Relaxed structures: F-43m GaAs(100) on Amm2 BaTiO3(100)

2 cells of GaAs(100) on 2 of BaTiO3(100), with [001] along [010]; the film is strained by +0.6% and +0.3% in the plane and −0.4% along its normal. The learned potential PET-MAD placed the film on the substrate, for up to three pairs of terminations. DFT then relaxed up to 6 Å on each side of the interface, with the rest of the substrate held and the rest of the film rigid, and the same atoms of each slab alone.

The interface (16 As, 10 Ba, 16 Ga, 30 O and 10 Ti atoms), relaxed in r2SCAN+rVV10:
82
Lattice="-4.0028 4.0134 0 -4.024 -4.0134 0 0 0 53.76" pbc="T T F"
O -5.97 -1.949 6.665
O -1.956 -1.949 6.665
Ba -8.022 -0.003 6.713
Ba -4.009 -0.003 6.713
O -3.953 -1.967 8.572
O -5.979 0.068 8.572
O -1.966 0.068 8.572
Ti -6.043 1.973 8.558
O -3.942 2.046 8.572
Ti -2.029 1.973 8.558
O -5.971 -1.951 10.6
O -1.958 -1.951 10.6
Ba -8.021 0.003 10.609
Ba -4.007 0.003 10.609
O -3.937 -1.958 12.57
Ti -2.053 -2.048 12.57
O -5.971 0.081 12.57
O -1.958 0.081 12.57
Ti -2.043 1.965 12.57
O -3.927 2.055 12.57
Ba -4.019 -4.008 14.556
O -5.97 -1.952 14.556
O -1.957 -1.952 14.556
Ba -4.008 0.005 14.556
O -3.937 -1.958 16.542
Ti -2.053 -2.048 16.542
O -5.971 0.081 16.542
O -1.958 0.081 16.542
Ti -2.043 1.965 16.542
O -3.927 2.055 16.542
Ba -4.019 -4.008 18.528
O -5.97 -1.952 18.528
O -1.957 -1.952 18.528
Ba -4.008 0.005 18.528
O -3.924 -1.957 20.5
O -5.963 0.094 20.51
O -1.953 0.095 20.511
Ti -6.062 1.949 20.501
Ti -2.056 1.951 20.507
O -3.918 2.062 20.528
Ba -4.005 -3.977 22.541
O -5.948 -1.935 22.496
O -1.991 -1.937 22.499
Ba -3.991 -0.045 22.528
O -3.97 2.062 24.35
Ti -5.866 1.899 24.422
Ti -2.101 1.904 24.424
O -5.971 0.134 24.455
O -1.981 0.139 24.455
O -3.969 -1.916 24.602
Ga -3.975 -1.786 26.464
As -5.721 2.208 27.174
As -2.208 2.21 27.174
Ga -5.982 0.208 28.6
Ga -1.955 0.206 28.599
As -3.979 -3.812 30.02
As -3.968 0.174 30.009
Ga -3.973 -1.817 31.426
Ga -3.962 2.19 31.408
As -5.979 -1.819 32.823
As -1.966 -1.819 32.823
Ga -5.974 0.188 34.23
Ga -1.96 0.188 34.23
As -3.978 -3.826 35.637
As -3.967 0.188 35.637
Ga -3.972 -1.819 37.044
Ga -3.962 2.194 37.044
As -5.979 -1.819 38.451
As -1.966 -1.819 38.451
Ga -5.974 0.188 39.858
Ga -1.96 0.188 39.858
As -3.978 -3.826 41.265
As -3.967 0.188 41.265
Ga -3.972 -1.819 42.672
Ga -3.962 2.194 42.672
As -5.981 -1.82 44.07
As -1.964 -1.822 44.071
Ga -5.975 0.186 45.514
Ga -1.96 0.186 45.511
As -3.98 -3.547 47.015
As -3.965 -0.095 47.011
Ga -3.96 2.192 47.102

The strained slab of F-43m GaAs(100) alone (16 As and 16 Ga atoms), relaxed in r2SCAN+rVV10:
32
Lattice="-4.0028 4.0134 0 -4.024 -4.0134 0 0 0 33.6" pbc="T T F"
Ga -3.967 -1.824 6.691
As -5.685 2.189 6.83
As -2.229 2.191 6.831
Ga -5.97 0.183 8.342
Ga -1.956 0.183 8.341
As -3.974 -3.832 9.772
As -3.962 0.182 9.771
Ga -3.968 -1.825 11.176
Ga -3.957 2.188 11.176
As -5.974 -1.827 12.581
As -1.961 -1.827 12.581
Ga -5.969 0.18 13.988
Ga -1.956 0.18 13.988
As -3.973 -3.834 15.396
As -3.962 0.18 15.396
Ga -3.968 -1.827 16.803
Ga -3.957 2.186 16.803
As -5.974 -1.827 18.21
As -1.961 -1.827 18.21
Ga -5.969 0.18 19.617
Ga -1.956 0.18 19.617
As -3.973 -3.834 21.024
As -3.962 0.18 21.024
Ga -3.968 -1.827 22.431
Ga -3.957 2.186 22.431
As -5.976 -1.828 23.829
As -1.959 -1.83 23.83
Ga -5.971 0.177 25.273
Ga -1.955 0.178 25.27
As -3.975 -3.555 26.774
As -3.961 -0.103 26.77
Ga -3.955 2.184 26.86

The interface (16 As, 10 Ba, 16 Ga, 30 O and 10 Ti atoms), relaxed in r2SCAN+rVV10:
82
Lattice="-4.0028 4.0134 0 -4.024 -4.0134 0 0 0 53.76" pbc="T T F"
O -3.867 -1.916 6.508
O -5.926 0.146 6.509
O -1.912 0.146 6.509
O -3.857 2.097 6.508
Ti -6.071 1.95 6.629
Ti -2.057 1.95 6.629
Ba -8.018 0.006 8.426
Ba -4.005 0.006 8.426
O -5.963 -1.945 8.508
O -5.952 2.068 8.508
Ti -2.073 -2.066 10.51
O -3.916 -1.949 10.494
O -5.96 0.1 10.495
O -1.947 0.1 10.495
Ti -2.062 1.947 10.51
O -3.906 2.064 10.494
Ba -4.019 -4.008 12.475
O -5.97 -1.952 12.475
O -1.957 -1.952 12.475
Ba -4.008 0.005 12.475
O -3.937 -1.958 14.461
Ti -2.053 -2.048 14.461
O -5.971 0.081 14.461
O -1.958 0.081 14.461
Ti -2.043 1.965 14.461
O -3.927 2.055 14.461
Ba -4.019 -4.008 16.447
O -5.97 -1.952 16.447
O -1.957 -1.952 16.447
Ba -4.008 0.005 16.447
O -3.937 -1.958 18.433
Ti -2.053 -2.048 18.433
O -5.971 0.081 18.433
O -1.958 0.081 18.433
Ti -2.043 1.965 18.433
O -3.927 2.055 18.433
Ba -4.017 -4.005 20.418
O -5.977 -1.958 20.446
O -1.951 -1.946 20.375
Ba -4.006 0.008 20.418
O -3.977 -1.959 22.436
O -1.956 0.11 22.449
Ti -2.022 1.99 22.358
O -3.901 2.056 22.43
Ti -2.049 -2.041 22.479
O -5.971 0.034 22.458
O -1.941 -1.927 24.249
Ba -8.019 0.003 24.405
Ba -3.993 0.019 24.403
O -5.988 -1.968 24.608
Ga -5.989 -1.985 26.51
As -3.748 -1.996 27.293
As -4.201 2.02 27.301
Ga -7.986 0.014 28.768
Ga -3.971 0.012 28.768
As -5.978 0.008 30.174
As -1.965 0.017 30.175
Ga -5.984 -1.994 31.58
Ga -5.973 2.019 31.573
As -3.977 -1.993 32.982
As -3.967 2.02 32.982
Ga -7.986 0.013 34.389
Ga -3.972 0.013 34.389
As -5.979 0.013 35.797
As -1.966 0.013 35.797
Ga -5.984 -1.993 37.204
Ga -5.974 2.02 37.204
As -3.977 -1.993 38.611
As -3.967 2.02 38.611
Ga -7.986 0.013 40.018
Ga -3.972 0.013 40.018
As -5.979 0.013 41.425
As -1.966 0.013 41.425
Ga -5.984 -1.993 42.832
Ga -5.974 2.02 42.832
As -3.976 -1.997 44.231
As -3.968 2.019 44.23
Ga -7.987 0.011 45.674
Ga -3.972 0.012 45.671
As -5.977 -0.27 47.171
As -1.968 0.292 47.175
Ga -5.972 2.018 47.261

The interface (16 As, 10 Ba, 16 Ga, 30 O and 10 Ti atoms), relaxed in r2SCAN+rVV10:
82
Lattice="-4.0028 4.0134 0 -4.024 -4.0134 0 0 0 57.6" pbc="T T F"
O -3.867 -1.916 6.907
O -5.926 0.146 6.909
O -1.912 0.146 6.909
O -3.857 2.097 6.907
Ti -6.071 1.95 7.028
Ti -2.057 1.95 7.028
Ba -8.018 0.006 8.825
Ba -4.005 0.006 8.825
O -5.963 -1.945 8.907
O -5.952 2.068 8.907
Ti -2.073 -2.066 10.91
O -3.916 -1.949 10.894
O -5.96 0.1 10.894
O -1.947 0.1 10.894
Ti -2.062 1.947 10.91
O -3.906 2.064 10.894
Ba -4.019 -4.008 12.875
O -5.97 -1.952 12.875
O -1.957 -1.952 12.875
Ba -4.008 0.005 12.875
O -3.937 -1.958 14.861
Ti -2.053 -2.048 14.861
O -5.971 0.081 14.861
O -1.958 0.081 14.861
Ti -2.043 1.965 14.861
O -3.927 2.055 14.861
Ba -4.019 -4.008 16.846
O -5.97 -1.952 16.846
O -1.957 -1.952 16.846
Ba -4.008 0.005 16.846
O -3.937 -1.958 18.832
Ti -2.053 -2.048 18.832
O -5.971 0.081 18.832
O -1.958 0.081 18.832
Ti -2.043 1.965 18.832
O -3.927 2.055 18.832
O -5.971 -1.954 20.784
Ba -8.019 0.004 20.806
Ba -4.005 0.005 20.806
O -5.961 2.054 20.788
O -3.95 -1.974 22.821
O -5.975 0.059 22.829
O -1.964 0.058 22.817
O -3.941 2.041 22.822
Ti -6.042 1.971 22.855
Ti -2.029 1.974 22.863
O -5.971 -1.967 24.727
O -1.959 -1.946 24.73
Ba -3.998 -0.01 24.732
Ba -4.008 4.004 24.733
As -6.002 0.584 27.555
Ga -5.995 -0.932 29.35
Ga -1.984 -1.977 29.377
As -3.999 -1.487 30.674
As -3.968 2.523 30.671
Ga -4.015 -3.498 32.097
Ga -3.964 0.516 32.1
As -5.992 0.518 33.492
As -1.977 0.516 33.516
Ga -5.996 -1.491 34.908
Ga -1.983 -1.49 34.908
As -3.989 -1.491 36.315
As -3.979 2.523 36.315
Ga -3.995 -3.497 37.722
Ga -3.984 0.516 37.722
As -5.991 0.516 39.129
As -1.977 0.516 39.129
Ga -5.996 -1.491 40.537
Ga -1.983 -1.49 40.537
As -3.989 -1.491 41.944
As -3.979 2.523 41.944
Ga -3.995 -3.497 43.351
Ga -3.984 0.516 43.351
As -5.991 0.516 44.758
As -1.977 0.516 44.758
Ga -5.996 -1.469 46.167
Ga -1.984 -1.512 46.168
As -3.991 -1.492 47.596
As -3.978 2.519 47.591
Ga -4.503 -3.501 48.906
Ga -3.479 0.513 48.911
As -1.975 0.495 50.694

The strained slab of F-43m GaAs(100) alone (16 As and 16 Ga atoms), relaxed in r2SCAN+rVV10:
32
Lattice="-4.0028 4.0134 0 -4.024 -4.0134 0 0 0 38.4" pbc="T T F"
As -6.085 0.484 7.632
Ga -5.984 -1 9.414
Ga -5.976 1.967 9.414
As -3.979 -1.514 10.741
As -3.968 2.479 10.737
Ga -4.011 -3.532 12.157
Ga -3.961 0.483 12.176
As -5.991 0.481 13.565
As -1.97 0.481 13.583
Ga -5.992 -1.526 14.977
Ga -1.979 -1.526 14.977
As -3.986 -1.526 16.384
As -3.975 2.487 16.384
Ga -3.991 -3.533 17.791
Ga -3.981 0.48 17.791
As -5.987 0.48 19.198
As -1.974 0.48 19.198
Ga -5.992 -1.526 20.605
Ga -1.979 -1.526 20.605
As -3.986 -1.526 22.012
As -3.975 2.487 22.012
Ga -3.991 -3.533 23.42
Ga -3.981 0.48 23.42
As -5.987 0.48 24.827
As -1.974 0.48 24.827
Ga -5.992 -1.504 26.236
Ga -1.981 -1.547 26.237
As -3.987 -1.528 27.665
As -3.974 2.483 27.66
Ga -3.476 0.478 28.98
Ga -0.476 0.477 28.974
As -1.972 0.459 30.763
